Relaxed structures: P21/c SrNb2O6(010) on I-42d CuInS2(110)

1 cell of SrNb2O6(010) on 2 of CuInS2(110), with [100] along [1-10]; the film is strained by +1.3% and +0.7% in the plane and −0.9% along its normal. The learned potential PET-MAD placed the film on the substrate, for up to three pairs of terminations. DFT then relaxed up to 6 Å on each side of the interface, with the rest of the substrate held and the rest of the film rigid, and the same atoms of each slab alone.

The interface (24 Cu, 24 In, 28 Nb, 84 O, 48 S and 14 Sr atoms), relaxed in r2SCAN+rVV10:
222
Lattice="4.4591 6.3681 0 -9.0945 6.3681 0 0 0 56" pbc="T T F"
S 1.046 3.769 6.887
S -1.272 10.137 6.887
S -1.075 0.843 7.011
S -3.393 7.211 7.011
In -5.427 5.997 7.619
In 1.35 5.997 7.619
Cu -0.854 2.984 7.687
Cu -3.172 9.352 7.687
Cu -4.719 3.312 8.869
Cu 2.058 3.312 8.869
S -2.435 3.916 8.956
In -9.027 6.399 9.036
In -2.251 6.399 9.036
S -4.753 10.284 8.956
S -6.765 7.344 9.176
S 0.012 7.344 9.176
S -5.639 4.064 10.861
S 1.138 4.064 10.861
In -1.183 3.179 10.971
Cu -5.688 6.367 10.971
Cu 1.089 6.367 10.971
In -3.501 9.547 10.971
S -3.504 7.072 11.096
S 3.273 7.072 11.096
S -6.908 7.072 12.807
S -0.131 7.072 12.807
Cu 0 0 12.92
In -4.547 3.184 12.92
In 2.229 3.184 12.92
Cu -2.318 6.368 12.92
S -2.231 4.072 13.033
S -4.549 10.441 13.033
S -1.072 0.888 14.751
S -3.39 7.256 14.751
Cu -1.159 3.184 14.864
In -5.706 6.368 14.864
In 1.071 6.368 14.864
Cu -3.477 9.552 14.864
S 1.028 3.888 14.977
S -1.29 10.256 14.977
S -2.36 3.888 16.694
S -4.678 10.256 16.694
In 0 0 16.807
Cu -4.547 3.184 16.807
Cu 2.23 3.184 16.807
In -2.318 6.368 16.807
S -6.778 7.256 16.92
S -0.001 7.257 16.92
S -5.619 4.072 18.638
S 1.157 4.073 18.638
In -1.159 3.184 18.751
Cu -5.706 6.368 18.751
Cu 1.071 6.368 18.751
In -3.477 9.552 18.751
S -3.519 7.072 18.864
S 3.257 7.072 18.864
S -6.908 7.072 20.581
S -0.131 7.072 20.581
Cu 0 0 20.694
In -4.547 3.184 20.694
In 2.23 3.184 20.694
Cu -2.318 6.368 20.694
S -2.231 4.072 20.807
S -4.549 10.441 20.807
S -1.072 0.888 22.525
S -3.39 7.256 22.525
Cu -1.159 3.184 22.638
In -5.706 6.368 22.638
In 1.071 6.368 22.638
Cu -3.477 9.552 22.638
S 1.028 3.888 22.751
S -1.29 10.256 22.751
S -4.847 10.349 24.325
S -2.277 3.796 24.515
In -2.227 6.262 24.481
Cu 0.029 9.404 24.453
S -6.877 7.376 24.596
In -0.093 0.076 24.682
Cu 2.063 3.323 24.772
S 0.07 7.147 24.783
S -5.565 4.077 26.131
In -3.374 9.508 26.09
Cu -5.655 6.36 26.191
S -3.488 7.069 26.424
In -1.24 3.21 26.729
S 1.093 4.129 26.736
S 3.139 7.091 26.822
Cu 0.858 6.497 26.96
Cu -8.725 6.138 27.884
Cu -2.037 6.447 28.043
In -6.407 9.059 28.094
S -6.601 6.692 28.22
S -4.28 10.268 28.2
S -2.618 4.315 28.534
In -0.619 9.913 28.481
S -0.234 7.446 28.804
O -6.334 9.359 30.265
O -4.197 12.371 30.322
O -1.571 10.504 30.442
O 0.065 2.474 30.678
O -3.606 7.726 30.715
Nb -0.723 0.861 31.312
Nb -7.197 5.279 31.346
Nb 1.414 3.927 31.377
Sr -2.509 4.274 31.417
O 2.353 5.58 31.362
O -6.28 6.896 31.536
Nb -4.966 8.507 31.507
Sr -1.233 8.069 31.613
O -4.138 10.192 31.966
O -2.208 1.909 32.108
O -0.216 4.698 32.15
O 0.165 0.445 32.809
O 2.149 3.141 32.816
O -4.284 3.413 32.903
O -2.311 6.201 32.927
O -6.647 5.038 33.325
O -4.687 7.871 33.411
O 0.298 7.039 33.459
Nb -2.806 2.151 34.001
Nb -0.517 5.453 33.986
O -2.102 8.704 34.023
Sr -5.578 11.224 33.988
O -1.728 3.699 34.244
Nb -5.518 3.867 34.3
Sr -7.093 7.49 34.334
Nb -3.305 6.986 34.369
O -4.282 5.479 34.888
O 2.702 7.254 34.922
O 0.918 4.737 34.96
O -1.592 6.237 35.401
O 0.4 9.062 35.371
O -6.081 9.444 35.707
O -4.138 12.208 35.714
O 0.367 2.245 36.163
O -3.622 7.9 36.164
O -1.809 10.459 36.2
Nb 1.24 3.782 36.741
Sr -2.633 4.355 36.749
Nb -0.951 0.68 36.786
O -6.277 6.9 36.774
Nb -7.33 5.389 37.087
O 2.456 5.536 37.098
Sr -1.19 8.082 37.122
Nb -5.06 8.656 37.133
O -2.017 1.979 37.67
O -0.203 4.542 37.705
O -4.195 10.196 37.713
O -8.783 6.599 38.162
O -6.839 9.361 38.165
O -4.235 3.415 38.478
O -2.291 6.178 38.474
O 0.356 7.011 38.925
O -4.747 7.722 38.93
O -6.561 5.167 38.968
Sr 3.359 4.899 39.516
Nb -0.513 5.475 39.505
O -2.093 8.721 39.54
Nb -2.782 2.206 39.551
O -1.732 3.717 39.864
Nb -5.502 3.862 39.853
Nb -3.309 6.96 39.9
Sr -7.179 7.541 39.891
O 2.738 7.274 40.44
O 0.925 4.716 40.475
O -4.178 5.426 40.48
O -1.535 6.261 40.93
O 0.409 9.021 40.925
O -6.081 9.444 41.241
O -4.138 12.208 41.247
O 0.367 2.245 41.697
O -3.622 7.9 41.698
O -1.809 10.459 41.733
Nb -0.951 0.68 42.319
Nb 1.24 3.782 42.274
Sr -2.633 4.355 42.282
O -6.277 6.9 42.308
Nb -7.33 5.389 42.621
O 2.456 5.536 42.632
Sr -1.19 8.082 42.655
Nb -5.06 8.656 42.667
O -2.017 1.979 43.204
O -0.203 4.542 43.239
O -4.195 10.196 43.247
O -8.783 6.599 43.695
O -6.839 9.361 43.699
O -4.275 3.381 44.032
O -2.271 6.21 44.03
O -6.545 5.165 44.494
O 0.399 6.981 44.475
O -4.738 7.707 44.464
Nb -0.519 5.445 45.036
Nb -2.788 2.177 45.075
Sr 3.296 4.959 45.075
O -2.096 8.712 45.29
O -1.754 3.724 45.363
Nb -5.483 3.927 45.439
Sr -7.26 7.615 45.406
Nb -3.321 6.981 45.469
O 0.862 4.583 45.969
O -4.127 5.364 45.965
O 2.822 7.347 45.956
O -1.5 6.208 46.501
O 0.459 8.983 46.498
O -5.855 9.355 46.601
O -3.947 12.115 46.609
O 0.379 2.245 47.345
O -3.63 7.619 47.363
O -1.606 10.508 47.367
Sr -2.494 4.242 47.709
Nb -1.002 0.819 47.931
Nb 1.19 3.966 47.928
O 2.432 5.537 47.855
Sr -1.331 8.161 47.908
Nb -7.482 5.399 48.112
O -6.169 6.825 48.143
Nb -5.179 8.688 48.125
O -2.128 1.95 48.715
O -0.231 4.671 48.73
O -3.857 9.959 48.741
O -8.779 6.397 49.141
O -6.667 9.407 49.127

The strained slab of P21/c SrNb2O6(010) alone (28 Nb, 84 O and 14 Sr atoms), relaxed in r2SCAN+rVV10:
126
Lattice="4.4591 6.3681 0 -9.0945 6.3681 0 0 0 32" pbc="T T F"
O -6.246 9.353 6.544
O -4.141 12.382 6.556
O 0.048 2.472 6.944
O -3.606 7.737 6.984
O -1.686 10.488 6.993
Nb -0.704 0.784 7.546
O 2.346 5.594 7.501
Nb 1.465 3.858 7.561
Sr -2.495 4.259 7.78
Nb -7.288 5.229 7.781
Nb -5.028 8.446 7.779
O -6.274 6.904 7.869
Sr -1.346 8.194 8
O -2.208 1.891 8.351
O -0.184 4.743 8.373
O -4.183 10.182 8.353
O 0.161 0.367 9.064
O 2.132 3.141 9.07
O -4.27 3.431 9.204
O -2.308 6.207 9.2
O 0.308 7.051 9.726
O -4.67 7.847 9.738
O -6.644 5.084 9.755
Nb -0.49 5.434 10.231
Nb -2.795 2.122 10.266
O -2.072 8.71 10.335
Sr -5.589 11.193 10.3
O -1.715 3.697 10.436
Nb -5.484 3.888 10.631
Sr -7.108 7.504 10.623
Nb -3.289 6.984 10.673
O 0.925 4.719 11.242
O -4.226 5.454 11.224
O 2.729 7.258 11.212
O -1.553 6.218 11.668
O 0.445 9.048 11.665
O -6.066 9.439 12.007
O -4.123 12.203 12.013
O 0.382 2.24 12.463
O -3.607 7.895 12.464
O -1.794 10.454 12.499
Nb 1.255 3.778 13.04
Sr -2.618 4.35 13.048
Nb -0.936 0.676 13.085
O -6.262 6.895 13.074
Nb -7.315 5.384 13.387
O 2.471 5.531 13.398
Sr -1.175 8.077 13.421
Nb -5.045 8.652 13.433
O -2.002 1.974 13.97
O -0.188 4.537 14.005
O -4.18 10.192 14.013
O -8.768 6.595 14.461
O -6.824 9.356 14.465
O -4.22 3.41 14.778
O -2.276 6.174 14.774
O 0.371 7.006 15.224
O -4.732 7.717 15.23
O -6.546 5.162 15.267
Sr 3.374 4.894 15.816
Nb -0.498 5.47 15.804
O -2.078 8.716 15.84
Nb -2.767 2.201 15.851
O -1.717 3.712 16.164
Nb -5.487 3.857 16.152
Nb -3.294 6.955 16.2
Sr -7.164 7.536 16.191
O 2.753 7.269 16.739
O 0.94 4.711 16.775
O -4.163 5.421 16.78
O -1.52 6.257 17.229
O 0.424 9.016 17.225
O -6.066 9.439 17.541
O -4.123 12.203 17.547
O 0.382 2.24 17.997
O -3.607 7.895 17.997
O -1.794 10.454 18.033
Nb -0.936 0.676 18.619
Nb 1.255 3.778 18.574
Sr -2.618 4.35 18.582
O -6.262 6.895 18.608
Nb -7.315 5.384 18.921
O 2.471 5.531 18.931
Sr -1.175 8.077 18.955
Nb -5.045 8.652 18.966
O -2.002 1.974 19.503
O -0.188 4.537 19.539
O -4.18 10.192 19.547
O -8.768 6.595 19.995
O -6.824 9.356 19.998
O -4.26 3.376 20.331
O -2.256 6.206 20.329
O -6.53 5.16 20.794
O 0.414 6.976 20.775
O -4.723 7.702 20.764
Nb -0.504 5.44 21.335
Nb -2.773 2.172 21.375
Sr 3.311 4.954 21.375
O -2.081 8.707 21.59
O -1.739 3.719 21.663
Nb -5.468 3.923 21.738
Sr -7.245 7.611 21.705
Nb -3.306 6.976 21.769
O 0.877 4.578 22.269
O -4.112 5.359 22.264
O 2.837 7.342 22.256
O -1.485 6.203 22.8
O 0.474 8.978 22.798
O -5.84 9.35 22.901
O -3.932 12.11 22.909
O 0.394 2.24 23.645
O -3.615 7.615 23.662
O -1.591 10.503 23.667
Sr -2.479 4.237 24.009
Nb -0.987 0.814 24.23
Nb 1.205 3.962 24.228
O 2.447 5.532 24.155
Sr -1.316 8.156 24.208
Nb -7.467 5.394 24.412
O -6.154 6.821 24.443
Nb -5.164 8.683 24.425
O -2.113 1.945 25.015
O -0.216 4.666 25.03
O -3.842 9.954 25.041
O -8.764 6.392 25.441
O -6.652 9.402 25.427
